Relaxed crystal structures

Tb5SiSe4 (I4/m), relaxed in r2SCAN:
{"group": "I4/m", "cell": {"a": 9.175, "c": 5.782}, "sites": [["Tb", "2a", 0, 0, 0], ["Tb", "8h", 0.2112, 0.4037, 0], ["Si", "2b", 0, 0, 0.5], ["Se", "8h", 0.0975, 0.6975, 0]]}

ZrSiSe (P4/nmm), relaxed in r2SCAN:
{"group": "P4/nmm", "origin": 2, "cell": {"a": 3.604, "c": 8.681}, "sites": [["Zr", "2c", 0.25, 0.25, 0.2485], ["Si", "2a", 0.75, 0.25, 0], ["Se", "2c", 0.25, 0.25, 0.6301]]}

ZrSiSe (P4/nmm), relaxed in PBEsol:
{"group": "P4/nmm", "origin": 2, "cell": {"a": 3.59, "c": 8.372}, "sites": [["Zr", "2c", 0.25, 0.25, 0.2562], ["Si", "2a", 0.75, 0.25, 0], ["Se", "2c", 0.25, 0.25, 0.622]]}

ThSiSe (I4/mmm), relaxed in r2SCAN:
{"group": "I4/mmm", "cell": {"a": 4.002, "c": 17.746}, "sites": [["Th", "4e", 0, 0, 0.1302], ["Si", "4c", 0, 0.5, 0], ["Se", "4e", 0, 0, 0.3113]]}

USiSe (I4/mmm), relaxed in r2SCAN:
{"group": "I4/mmm", "cell": {"a": 3.868, "c": 17.434}, "sites": [["U", "4e", 0, 0, 0.1293], ["Si", "4c", 0, 0.5, 0], ["Se", "4e", 0, 0, 0.312]]}

PaSiSe (I4/mmm), relaxed in r2SCAN:
{"group": "I4/mmm", "cell": {"a": 3.918, "c": 16.717}, "sites": [["Pa", "4e", 0, 0, 0.1279], ["Si", "4c", 0, 0.5, 0], ["Se", "4e", 0, 0, 0.3138]]}

PaSiSe (P4/nmm), relaxed in r2SCAN:
{"group": "P4/nmm", "origin": 2, "cell": {"a": 3.911, "c": 8.474}, "sites": [["Pa", "2c", 0.25, 0.25, 0.2651], ["Si", "2a", 0.75, 0.25, 0], ["Se", "2c", 0.25, 0.25, 0.6341]]}

ZrSiSe (I4/mmm), relaxed in r2SCAN:
{"group": "I4/mmm", "cell": {"a": 3.549, "c": 19.176}, "sites": [["Zr", "4e", 0, 0, 0.1136], ["Si", "4c", 0, 0.5, 0], ["Se", "4e", 0, 0, 0.3261]]}

ThSiSe (P4/nmm), relaxed in r2SCAN:
{"group": "P4/nmm", "origin": 2, "cell": {"a": 3.993, "c": 8.982}, "sites": [["Th", "2c", 0.25, 0.25, 0.2643], ["Si", "2a", 0.75, 0.25, 0], ["Se", "2c", 0.25, 0.25, 0.6262]]}

ThSiSe (P21/m), relaxed in r2SCAN:
{"group": "P2_1/m", "cell": {"a": 4.088, "b": 3.986, "c": 8.836, "beta": 88.55}, "sites": [["Th", "2e", 0.2657, 0.25, 0.2647], ["Si", "2e", 0.8091, 0.25, 0.0028], ["Se", "2e", 0.2429, 0.25, 0.627]]}

Pa3Si5Se2 (I4/mmm), relaxed in r2SCAN:
{"group": "I4/mmm", "cell": {"a": 4.01, "c": 24.638}, "sites": [["Pa", "2a", 0, 0, 0], ["Si", "2b", 0, 0, 0.5], ["Si", "8g", 0, 0.5, 0.0852], ["Pa", "4e", 0, 0, 0.1694], ["Se", "4e", 0, 0, 0.2932]]}

PaSiSe (Immm), relaxed in r2SCAN:
{"group": "Immm", "cell": {"a": 3.87, "b": 5.495, "c": 13.581}, "sites": [["Pa", "4i", 0, 0, 0.1374], ["Se", "4j", 0.5, 0, 0.2979], ["Si", "4h", 0, 0.281, 0.5]]}

PaSiSe (Pnma), relaxed in r2SCAN:
{"group": "Pnma", "cell": {"a": 7.585, "b": 3.841, "c": 9.215}, "sites": [["Pa", "4c", 0.22, 0.25, 0.1561], ["Si", "4c", 0.0796, 0.25, 0.463], ["Se", "4c", 0.0776, 0.25, 0.8447]]}
